Relaxed structures from a DFT study of a regular O atom near the interface of amorphous Al2O3 on amorphous InGa3Zn2O8

They can include metastable forms and reference structures, such as a clean host or a free molecule. Learned potentials proposed many of the starting structures, and made any amorphous part.

A reaction's end (Al52Ga30HIn10O158Zn20, charge +1), relaxed in r2SCAN:
271
Lattice="11 0 0 0 11 0 0 0 25.3497" pbc="T T T"
Ga 8.356 3.865 0.241
O 7.854 9.376 0.216
O 0.23 9.915 0.239
In 2.505 3.928 0.419
Zn 3.578 0.728 0.645
Zn 7.57 0.339 0.694
O 5.851 7.169 0.947
Ga 9.563 9.076 0.916
Ga 5.549 5.203 0.961
Ga 3.212 7.322 1.043
O 3.689 5.512 1.12
O 5.757 3.176 1.209
O 8.898 5.428 1.201
In 10.902 6.165 1.225
O 1.389 7.738 1.211
O 8.975 2.781 1.626
O 3.228 10.115 1.627
O 2.956 2.323 1.665
Zn 10.932 2.859 1.706
O 0.341 0.957 1.761
Zn 1.36 9.911 1.871
O 8.969 10.55 2.111
O 6.29 0.374 2.152
O 0.752 4.479 2.343
O 9.819 7.782 2.329
Ga 6.012 2.097 2.634
O 3.884 7.841 2.727
O 5.972 5.431 2.83
Zn 8.299 6.389 2.838
Ga 5.621 7.265 3.025
Ga 10.223 0.394 3.177
Zn 8.706 3.624 3.302
O 7.256 7.967 3.315
Ga 3.771 9.884 3.339
Ga 2.792 2.047 3.445
In 7.29 10.007 3.424
O 0.335 9.853 3.584
O 4.615 2.531 3.887
O 0.976 6.737 3.917
Ga 10.722 8.082 3.926
O 2.785 0.355 4.043
O 7.216 2.464 3.996
Zn 4.762 4.565 3.973
Ga 1.233 4.834 4.098
O 9.955 1.902 4.263
O 8.717 5.19 4.34
O 5.365 9.934 4.264
Zn 2.837 7.145 4.373
O 1.714 2.953 4.581
O 3.089 5.195 4.723
O 8.674 10.711 4.868
O 2.938 8.975 4.974
O 5.04 7.271 5.112
Zn 1.562 10.371 5.102
Ga 8.247 1.509 5.239
Ga 5.47 2.405 5.586
O 10.021 8.024 5.597
O 5.848 4.238 5.717
Ga 4.704 8.987 5.721
Zn 10.711 2.874 5.849
O 0.493 4.686 5.854
O 6.587 1.052 6.141
In 7.777 4.945 6.226
Zn 4.741 5.916 6.395
O 8.744 2.837 6.512
In 2.435 3.838 6.524
Zn 10.671 6.339 6.514
In 9.148 9.624 6.643
O 0.49 10.335 6.646
O 4.005 2.376 6.751
O 7.109 9.18 7.064
O 4.527 10.111 7.141
O 1.294 7.096 7.35
O 0.986 2.402 7.445
O 9.124 5.795 7.472
Ga 6.26 10.764 7.555
O 6.221 6.086 7.662
Ga 0.801 8.775 7.713
Zn 1.594 0.522 7.767
O 3.601 5.117 7.761
O 8.822 0.234 8.105
O 10.079 8.831 8.447
Ga 4.438 1.938 8.483
In 8.066 2.228 8.491
In 6.383 7.934 8.637
O 6.141 1.271 8.704
Zn 2.588 6.599 8.693
O 4.176 7.849 8.709
O 1.935 9.635 8.82
O 3.24 0.676 8.949
Ga 5.439 4.815 8.901
O 7.134 4.037 8.973
Ga 3.849 9.679 8.98
Ga 0.382 2.735 9.193
Zn 8.794 5.138 9.239
O 9.673 3.261 9.531
O 5.752 9.858 9.493
O 4.485 3.324 9.672
H 4.532 6.92 9.659
O 0.238 0.906 9.756
O 1.606 3.97 9.835
Ga 9.604 10.939 9.793
Ga 9.531 7.92 9.935
O 7.791 7.362 10.001
O 4.919 6.089 10.197
Zn 1.891 0.075 10.369
O 10.036 6.225 10.392
Zn 6.389 0.333 10.592
O 8.258 1.052 10.572
O 2.001 6.902 10.606
Ga 3.073 3.364 10.843
O 9.847 9.487 10.988
O 3.111 9.749 11.145
In 0.691 5.367 11.24
O 2.466 1.736 11.495
In 9.201 2.6 11.701
Zn 7.912 6.317 11.746
Ga 2.244 8.265 11.846
Ga 4.522 6.242 12.008
O 5.344 1.032 12.059
O 0.036 3.509 12.111
O 8.228 4.454 12.136
O 3.513 4.622 12.136
Zn 3.708 0.146 12.455
O 6.16 6.87 12.493
O 10.316 1.023 12.825
Ga 1.085 1.533 12.776
Ga 9.911 9.135 12.851
O 3.524 7.486 12.979
O 8.567 7.851 12.962
O 0.696 8.352 12.981
O 0.658 5.654 13.322
Ga 6.214 1.861 13.418
O 2.015 10.997 13.418
O 8.057 2.104 13.624
Ga 6.821 8.241 13.585
O 6.006 3.676 13.657
Zn 4.099 4.014 13.832
Al 7.854 4.092 13.829
O 6.611 10.036 13.784
Al 0.204 4.059 13.907
O 1.425 2.755 14.044
Al 0.748 7.09 14.28
O 9.741 10.018 14.457
Ga 9.472 0.931 14.592
O 9.556 4.015 14.603
O 7.53 5.604 14.797
Al 3.784 7.513 14.845
O 4.235 5.697 14.984
O 5.55 1.361 15.126
O 5.799 7.615 15.106
O 3.436 9.316 15.083
Al 2.059 10.464 15.09
O 2.136 6.828 15.277
O 10.381 7.289 15.342
Al 6.514 10.842 15.322
O 3.338 3.42 15.557
Al 5.906 5.787 15.619
Al 8.824 6.487 15.722
Al 1.535 2.498 15.824
O 0.877 4.3 15.822
O 8.102 0.376 15.922
O 10.586 1.907 15.886
Al 2.57 5.145 15.855
O 2.348 0.931 16.021
Al 9.999 8.996 15.972
O 0.749 9.648 16.01
O 8.304 8.206 16.074
Al 4.852 2.689 16.192
Al 9.85 3.558 16.387
O 5.87 4.126 16.48
O 5.796 9.806 16.527
Al 6.644 8.21 16.743
Al 4.128 9.37 16.733
O 9.059 5.188 16.94
O 8.162 2.879 16.968
O 4.107 7.65 17.001
O 6.74 6.37 17.187
Al 7.382 4.437 17.373
Al 8.055 1.217 17.485
O 2.66 5.306 17.602
O 4.399 1.937 17.673
Al 1.233 9.632 17.743
O 2.988 10.198 17.665
O 1.65 2.573 17.753
Al 2.776 1.021 17.912
Al 2.946 6.981 18.147
O 10.27 9.132 18.063
O 10.431 3.478 18.187
O 1.487 7.968 18.223
O 6.627 0.632 18.339
Al 1.3 4.338 18.359
O 9.459 0.822 18.485
Al 0.023 1.806 18.522
O 6.948 8.549 18.466
O 1.005 0.218 18.56
O 0.228 5.735 18.598
Al 9.565 5.069 18.949
Al 7.346 6.844 18.939
Al 10.852 7.446 18.946
O 7.604 4.794 19.096
O 9.096 6.88 19.076
Al 5.22 1.573 19.225
Al 9.542 10.245 19.334
Al 6.474 10.079 19.373
O 3.478 0.95 19.68
O 4.834 9.359 19.68
O 3.546 6.809 19.779
O 6.026 2.939 20.138
O 1.994 4.241 20.075
O 6.055 6.463 20.102
O 0.578 1.9 20.232
O 8.048 10.079 20.233
Al 1.099 0.149 20.459
Al 6.234 4.723 20.535
O 5.798 0.482 20.632
O 2.22 9.738 20.603
O 9.873 4.703 20.673
O 0.279 7.51 20.669
Al 4.998 7.841 20.665
O 10.549 10.318 20.745
Al 3.889 10.495 20.684
Al 3.026 5.51 20.831
Al 1.396 3.027 21.249
O 4.463 4.656 21.439
Al 6.639 1.845 21.488
Al 0.124 5.838 21.524
Al 1.819 8.15 21.54
O 6.325 8.577 21.679
O 1.872 6.245 21.933
O 3.683 8.142 21.926
Al 7.687 9.575 21.901
O 8.321 2.356 21.97
O 7.262 4.898 22.044
Al 8.952 4.23 22.149
O 1.1 0.408 22.256
O 2.781 2.447 22.25
O 0.493 3.968 22.399
O 4.007 10.911 22.501
Al 10.714 10.185 22.568
Al 4.205 3.41 22.676
O 9.187 9.066 22.707
O 9.861 6.039 22.756
O 7.179 0.092 22.873
O 5.701 2.487 22.852
Al 2.57 0.821 23.038
O 0.894 8.834 23.033
Al 8.509 1.359 23.449
Al 6.65 5.759 23.476
Al 9.313 7.479 23.527
Al 4.26 7.903 23.546
Al 5.458 10.771 23.557
O 5.088 6.405 23.652
O 10.021 0.498 23.845
O 9.309 3.793 23.949
O 7.66 7.106 24.041
Al 0.073 3.978 24.071
O 5.425 9.123 24.228
O 4.089 3.498 24.436
O 2.122 0.583 24.688
O 2.902 8.012 24.672
Al 5.755 2.606 24.766
O 6.692 4.551 24.837
Al 1.073 8.407 24.783
O 5.164 0.877 24.896
O 7.585 1.93 24.863
O 0.955 5.181 25.001
O 10.305 7.699 24.982
O 0.522 2.613 25.102
Al 6.665 8.168 25.09
Al 0.405 0.776 25.196

A reaction's end (Al52Ga30HIn10O158Zn20, charge +1), relaxed in r2SCAN:
271
Lattice="11 0 0 0 11 0 0 0 25.3497" pbc="T T T"
Ga 8.353 3.862 0.241
O 7.849 9.375 0.214
O 0.227 9.915 0.238
In 2.502 3.925 0.414
Zn 3.577 0.723 0.643
Zn 7.553 0.334 0.693
Ga 9.558 9.077 0.912
Ga 5.546 5.198 0.957
O 5.856 7.165 0.95
Ga 3.204 7.318 1.044
O 3.686 5.51 1.116
O 5.754 3.172 1.206
O 8.893 5.425 1.201
In 10.895 6.165 1.22
O 1.383 7.738 1.212
O 8.967 2.779 1.63
O 3.225 10.112 1.63
O 2.952 2.318 1.66
Zn 10.923 2.859 1.699
O 0.335 0.957 1.756
Zn 1.356 9.904 1.869
O 8.958 10.548 2.112
O 6.277 0.369 2.159
O 0.744 4.478 2.335
O 9.808 7.782 2.324
Ga 6.001 2.095 2.634
O 3.88 7.836 2.728
O 5.967 5.424 2.827
Zn 8.293 6.384 2.84
Ga 5.617 7.258 3.014
Ga 10.215 0.396 3.168
Zn 8.693 3.619 3.306
O 7.246 7.957 3.332
Ga 3.767 9.88 3.341
Ga 2.784 2.043 3.439
In 7.279 9.998 3.425
O 0.325 9.854 3.579
O 4.603 2.533 3.883
O 0.959 6.738 3.918
Ga 10.71 8.085 3.922
O 2.785 0.353 4.045
O 7.2 2.461 4.003
Zn 4.749 4.572 3.973
Ga 1.215 4.83 4.09
O 9.938 1.893 4.264
O 8.703 5.185 4.343
O 5.357 9.916 4.276
Zn 2.828 7.134 4.371
O 1.694 2.939 4.572
O 3.065 5.182 4.699
O 8.651 10.702 4.876
O 2.92 8.969 4.972
O 5.009 7.247 5.13
Zn 1.551 10.375 5.096
Ga 8.235 1.502 5.241
Ga 5.463 2.407 5.578
O 9.994 8.023 5.588
O 5.83 4.241 5.719
Ga 4.68 8.964 5.724
O 0.469 4.678 5.84
Zn 10.687 2.871 5.85
O 6.57 1.045 6.138
In 7.757 4.943 6.229
Zn 4.714 5.897 6.429
O 8.725 2.832 6.514
In 2.419 3.816 6.5
Zn 10.644 6.335 6.489
In 9.14 9.62 6.647
O 0.474 10.334 6.634
O 4.003 2.365 6.747
O 7.114 9.165 7.12
O 4.521 10.085 7.153
O 0.975 2.396 7.44
O 1.245 7.097 7.35
O 9.106 5.799 7.468
Ga 6.25 10.753 7.528
O 3.525 5.111 7.742
O 6.205 6.089 7.676
Ga 0.795 8.784 7.709
Zn 1.583 0.524 7.767
O 8.838 0.244 8.093
Ga 4.454 1.955 8.481
In 8.065 2.215 8.501
O 10.082 8.866 8.47
O 4.067 7.859 8.644
O 6.139 1.23 8.712
Zn 2.474 6.482 8.699
In 6.396 7.902 8.703
O 1.925 9.676 8.796
O 3.251 0.698 8.96
O 7.161 4.033 8.988
Ga 5.492 4.856 8.994
Ga 3.829 9.726 8.999
Ga 0.388 2.737 9.193
Zn 8.828 5.126 9.238
H 4.331 7.255 9.427
O 9.68 3.251 9.536
O 5.705 9.796 9.542
O 4.503 3.343 9.666
O 0.24 0.91 9.758
O 1.615 3.974 9.833
Ga 9.618 10.919 9.776
O 7.837 7.366 10.033
Ga 9.574 7.916 9.953
O 5.009 6.189 10.169
Zn 1.885 0.094 10.379
O 10.086 6.213 10.355
Zn 6.399 0.292 10.596
O 8.265 1.027 10.568
O 1.992 6.901 10.598
Ga 3.09 3.372 10.84
O 9.884 9.488 10.999
O 3.102 9.749 11.125
In 0.704 5.354 11.26
O 2.478 1.746 11.497
In 9.209 2.584 11.701
Zn 7.918 6.314 11.76
Ga 2.251 8.258 11.845
Ga 4.566 6.27 11.935
O 5.354 1.021 12.052
O 0.047 3.496 12.117
O 8.254 4.452 12.137
O 3.528 4.647 12.111
Zn 3.714 0.146 12.449
O 6.188 6.864 12.528
O 10.326 1.015 12.828
Ga 1.092 1.538 12.776
O 3.553 7.487 12.95
Ga 9.931 9.143 12.861
O 8.597 7.851 12.973
O 0.713 8.35 12.988
O 0.65 5.652 13.332
Ga 6.221 1.856 13.41
O 2.026 10.996 13.41
O 8.066 2.098 13.618
O 6.021 3.673 13.647
Ga 6.849 8.244 13.596
Zn 4.122 4.049 13.81
Al 7.865 4.09 13.828
O 6.631 10.039 13.784
Al 0.21 4.054 13.918
O 1.431 2.752 14.048
Al 0.754 7.089 14.288
O 9.756 10.02 14.468
Ga 9.482 0.93 14.598
O 9.562 4.003 14.609
O 7.546 5.601 14.801
Al 3.803 7.512 14.813
O 4.251 5.702 14.983
O 5.558 1.362 15.119
O 5.812 7.621 15.11
O 3.449 9.311 15.073
Al 2.072 10.463 15.085
O 2.156 6.828 15.262
Al 6.524 10.845 15.321
O 10.395 7.288 15.359
O 3.352 3.427 15.541
Al 5.92 5.792 15.617
Al 8.832 6.489 15.731
Al 1.551 2.501 15.824
O 0.89 4.302 15.823
O 8.11 0.379 15.923
O 10.596 1.904 15.894
Al 2.588 5.147 15.851
O 2.362 0.931 16.014
Al 10.011 8.997 15.983
O 0.765 9.645 16.008
O 8.312 8.209 16.074
Al 4.861 2.693 16.18
Al 9.855 3.553 16.393
O 5.88 4.128 16.474
O 5.805 9.81 16.526
Al 6.649 8.212 16.744
Al 4.138 9.364 16.724
O 9.068 5.185 16.944
O 8.169 2.879 16.974
O 4.126 7.651 17.012
O 6.754 6.371 17.187
Al 7.388 4.438 17.374
Al 8.063 1.217 17.487
O 2.671 5.308 17.599
O 4.41 1.941 17.665
O 1.663 2.572 17.749
Al 1.25 9.631 17.74
O 3.002 10.197 17.658
Al 2.79 1.02 17.906
Al 2.959 6.982 18.148
O 10.278 9.131 18.056
O 10.442 3.476 18.187
O 1.497 7.968 18.222
O 6.634 0.632 18.34
Al 1.308 4.338 18.354
O 9.467 0.819 18.485
Al 0.034 1.802 18.515
O 6.956 8.55 18.466
O 1.016 0.216 18.555
O 0.237 5.735 18.596
Al 9.573 5.069 18.947
Al 7.354 6.845 18.939
Al 10.862 7.445 18.942
O 7.609 4.795 19.097
O 9.104 6.881 19.074
Al 5.227 1.575 19.219
Al 9.546 10.241 19.331
Al 6.48 10.079 19.372
O 3.489 0.95 19.672
O 4.842 9.358 19.683
O 3.55 6.809 19.783
O 6.03 2.941 20.137
O 1.998 4.24 20.073
O 6.061 6.465 20.102
O 0.585 1.897 20.226
O 8.053 10.078 20.234
Al 1.103 0.146 20.455
Al 6.239 4.724 20.533
O 5.804 0.484 20.631
O 2.228 9.739 20.601
O 9.877 4.704 20.67
O 0.286 7.51 20.666
Al 5.002 7.841 20.667
O 10.555 10.312 20.74
Al 3.896 10.498 20.681
Al 3.029 5.508 20.831
Al 1.397 3.026 21.245
O 4.467 4.657 21.441
Al 6.641 1.847 21.486
Al 0.127 5.838 21.521
Al 1.824 8.149 21.538
O 6.329 8.575 21.685
O 1.874 6.242 21.933
O 3.685 8.139 21.928
Al 7.69 9.574 21.901
O 8.323 2.355 21.97
O 7.265 4.897 22.044
Al 8.956 4.229 22.147
O 2.783 2.445 22.247
O 1.102 0.406 22.253
O 0.493 3.963 22.397
O 4.01 10.912 22.499
Al 10.717 10.183 22.564
Al 4.206 3.408 22.674
O 9.19 9.065 22.705
O 9.866 6.037 22.754
O 7.181 0.088 22.875
O 5.702 2.484 22.851
Al 2.571 0.819 23.035
O 0.896 8.833 23.031
Al 8.509 1.356 23.449
Al 6.651 5.756 23.476
Al 9.314 7.478 23.523
Al 4.258 7.901 23.548
Al 5.46 10.767 23.556
O 5.091 6.405 23.661
O 10.023 0.497 23.842
O 9.308 3.794 23.949
O 7.662 7.102 24.04
Al 0.072 3.978 24.068
O 5.422 9.121 24.231
O 4.088 3.494 24.433
O 2.122 0.581 24.685
O 2.899 8.009 24.674
Al 5.755 2.603 24.764
O 6.69 4.547 24.836
Al 1.07 8.406 24.782
O 5.167 0.873 24.896
O 7.585 1.927 24.863
O 0.954 5.181 24.998
O 10.304 7.698 24.979
O 0.522 2.613 25.099
Al 6.663 8.163 25.087
Al 0.404 0.775 25.191

A reaction's end (Al52Ga30HIn10O158Zn20, charge +1), relaxed in r2SCAN:
271
Lattice="11 0 0 0 11 0 0 0 25.3497" pbc="T T T"
Ga 8.353 3.891 0.223
O 7.837 9.382 0.227
O 0.268 9.909 0.276
In 2.513 3.909 0.417
Zn 7.513 0.334 0.704
Zn 3.597 0.684 0.679
O 5.606 7.197 0.76
Ga 9.565 9.105 0.905
Ga 5.535 5.242 0.972
Ga 3.417 7.34 1.017
O 5.773 3.206 1.212
O 3.672 5.468 1.177
O 8.922 5.451 1.17
In 10.951 6.196 1.235
O 1.494 7.73 1.207
O 8.978 2.811 1.607
O 2.974 2.301 1.674
Zn 10.927 2.88 1.672
O 3.275 10.11 1.73
O 0.353 0.995 1.755
Zn 1.421 9.718 1.891
O 8.956 10.563 2.127
O 6.248 0.383 2.2
O 0.747 4.483 2.335
O 9.828 7.808 2.303
Ga 6.013 2.127 2.635
O 5.973 5.512 2.832
Zn 8.271 6.415 2.757
O 3.896 7.819 2.806
Ga 10.256 0.404 3.133
O 7.23 7.993 3.151
Zn 8.699 3.692 3.25
Ga 5.587 7.29 3.36
In 7.255 10.015 3.449
Ga 2.787 2.026 3.451
Ga 3.824 9.876 3.451
O 0.347 9.853 3.588
O 4.608 2.575 3.876
Zn 4.7 4.603 3.902
O 0.885 6.738 3.907
Ga 10.657 8.107 3.93
O 7.243 2.521 3.959
O 2.85 0.364 4.138
Ga 1.211 4.829 4.084
O 9.971 1.872 4.272
O 8.724 5.248 4.3
Zn 2.727 7.165 4.334
O 5.388 9.777 4.4
O 1.72 2.961 4.582
O 3.054 5.238 4.711
O 8.596 10.718 4.913
O 2.914 8.934 5.06
Zn 1.564 10.373 5.108
Ga 8.263 1.552 5.198
O 5.135 7.237 5.209
Ga 5.438 2.48 5.571
O 9.927 8.045 5.587
O 5.848 4.295 5.666
Zn 10.69 2.885 5.843
O 0.458 4.7 5.829
Ga 4.592 8.877 5.97
O 6.6 1.173 6.111
In 7.786 4.946 6.168
Zn 4.754 5.871 6.445
O 8.726 2.874 6.507
In 2.394 3.877 6.528
Zn 10.603 6.344 6.463
In 9.052 9.614 6.655
O 0.477 10.379 6.652
O 4.007 2.467 6.761
O 4.492 10.43 7.025
O 7.026 9.186 7.167
O 1.184 7.152 7.276
O 0.936 2.468 7.439
Ga 6.266 10.845 7.387
O 9.082 5.795 7.464
Zn 1.499 0.601 7.748
Ga 0.744 8.829 7.699
O 3.542 5.144 7.784
O 6.21 6.018 7.758
O 4.167 8.028 7.87
O 8.784 0.262 8.068
Zn 2.638 6.793 8.441
Ga 4.399 1.91 8.461
In 8.024 2.226 8.499
O 10.033 8.898 8.461
O 6.091 1.188 8.71
In 6.216 7.889 8.73
Ga 3.818 9.771 8.721
O 3.115 0.718 8.904
O 1.957 9.523 8.852
Ga 5.438 4.782 8.959
O 7.114 3.994 9.124
Ga 0.359 2.733 9.21
Zn 8.762 5.137 9.235
O 9.649 3.247 9.532
O 5.494 9.714 9.622
O 0.223 0.868 9.687
O 4.463 3.3 9.665
O 1.611 3.934 9.842
Ga 9.568 10.922 9.757
Ga 9.482 7.926 9.92
O 7.756 7.327 9.991
H 3.852 6.306 10.053
O 4.819 6.184 10.201
Zn 1.856 0.009 10.362
O 10.061 6.247 10.357
O 2.159 6.864 10.513
Zn 6.307 0.246 10.567
O 8.21 1.014 10.554
Ga 3.062 3.317 10.859
O 9.812 9.482 10.98
In 0.726 5.376 11.183
O 3.016 9.761 11.236
O 2.447 1.7 11.495
In 9.181 2.58 11.683
Zn 7.968 6.305 11.76
Ga 2.265 8.223 11.828
O 5.321 1 12.063
O 0.015 3.517 12.075
O 8.227 4.442 12.133
O 3.551 4.6 12.125
Ga 4.573 6.215 12.114
Zn 3.682 0.116 12.487
O 6.206 6.856 12.489
O 10.305 1.019 12.805
Ga 1.08 1.506 12.787
Ga 9.926 9.126 12.836
O 0.693 8.305 12.932
O 3.529 7.463 12.999
O 8.584 7.838 12.962
O 0.707 5.638 13.274
Ga 6.208 1.84 13.404
O 1.989 0.003 13.47
O 8.052 2.095 13.618
O 6 3.66 13.639
Ga 6.844 8.234 13.599
Zn 4.088 3.976 13.838
Al 7.852 4.075 13.825
O 6.631 10.027 13.788
Al 0.202 4.053 13.859
O 1.431 2.763 14.023
Al 0.758 7.066 14.251
O 9.761 10.007 14.442
Ga 9.472 0.921 14.583
O 9.564 4.021 14.582
O 7.529 5.589 14.79
Al 3.782 7.511 14.876
O 4.24 5.687 14.973
O 5.555 1.353 15.125
O 5.81 7.605 15.104
O 3.443 9.316 15.095
Al 2.064 10.462 15.127
O 2.131 6.816 15.273
O 10.389 7.275 15.309
Al 6.521 10.835 15.325
O 3.338 3.41 15.56
Al 5.909 5.777 15.622
Al 8.835 6.471 15.704
Al 1.53 2.496 15.814
O 0.873 4.295 15.811
O 8.114 0.363 15.918
O 10.594 1.905 15.859
Al 2.563 5.135 15.851
O 2.352 0.938 16.036
Al 10.013 8.982 15.955
O 0.748 9.639 16.027
O 8.32 8.193 16.064
Al 4.856 2.677 16.197
Al 9.866 3.559 16.372
O 5.876 4.115 16.476
O 5.807 9.791 16.526
Al 6.663 8.201 16.744
Al 4.137 9.366 16.75
O 8.174 2.87 16.948
O 9.066 5.181 16.926
O 4.097 7.638 16.982
O 6.745 6.362 17.183
Al 7.394 4.424 17.365
Al 8.063 1.21 17.482
O 2.662 5.298 17.596
O 4.407 1.931 17.68
O 2.983 10.195 17.662
O 1.649 2.575 17.755
Al 1.23 9.627 17.765
Al 2.779 1.022 17.922
Al 2.947 6.97 18.145
O 10.282 9.125 18.081
O 10.43 3.475 18.181
O 1.494 7.96 18.232
O 6.636 0.619 18.334
Al 1.304 4.335 18.362
O 9.47 0.823 18.481
Al 0.029 1.809 18.531
O 6.958 8.536 18.467
O 1.006 0.222 18.569
O 0.233 5.732 18.593
Al 7.353 6.83 18.939
Al 9.572 5.061 18.952
Al 10.854 7.439 18.954
O 7.617 4.779 19.087
O 9.101 6.868 19.075
Al 5.233 1.556 19.23
Al 9.558 10.25 19.338
Al 6.482 10.062 19.385
O 4.826 9.352 19.645
O 3.487 0.941 19.683
O 3.561 6.796 19.769
O 6.058 2.913 20.14
O 1.994 4.243 20.075
O 6.061 6.442 20.095
O 0.579 1.908 20.241
O 8.065 10.087 20.228
Al 1.096 0.159 20.472
Al 6.24 4.701 20.532
O 5.81 0.46 20.63
Al 5.008 7.833 20.64
O 2.205 9.743 20.59
O 9.884 4.703 20.676
O 0.279 7.506 20.676
Al 3.884 10.471 20.681
Al 3.04 5.502 20.828
O 10.549 10.327 20.761
Al 1.403 3.034 21.254
O 4.468 4.612 21.4
Al 6.663 1.816 21.495
Al 0.135 5.836 21.539
Al 1.821 8.157 21.534
O 6.349 8.589 21.615
O 1.893 6.255 21.928
O 3.687 8.195 21.886
Al 7.703 9.581 21.894
O 8.342 2.351 21.975
O 7.276 4.886 22.038
Al 8.96 4.216 22.144
O 1.103 0.413 22.27
O 2.779 2.451 22.26
O 0.508 3.988 22.4
O 4.009 10.93 22.491
Al 10.722 10.186 22.585
Al 4.218 3.399 22.668
O 9.192 9.067 22.721
O 9.867 6.038 22.77
O 7.195 0.11 22.858
O 5.708 2.462 22.853
Al 2.575 0.825 23.047
O 0.911 8.838 23.039
Al 8.533 1.373 23.47
Al 6.652 5.771 23.452
O 5.079 6.396 23.464
Al 9.319 7.479 23.545
Al 4.279 7.913 23.494
Al 5.465 10.807 23.537
O 10.035 0.49 23.876
O 9.322 3.771 23.945
Al 0.086 3.982 24.072
O 7.654 7.116 24.054
O 5.446 9.146 24.156
O 4.102 3.497 24.429
O 2.155 0.559 24.703
O 2.95 8.016 24.652
Al 5.757 2.613 24.772
O 6.687 4.583 24.834
Al 1.124 8.396 24.784
O 5.184 0.872 24.918
O 7.582 1.934 24.872
O 0.962 5.182 25.006
O 10.333 7.712 24.988
O 0.566 2.611 25.084
Al 6.637 8.193 25.073
Al 0.443 0.764 25.224
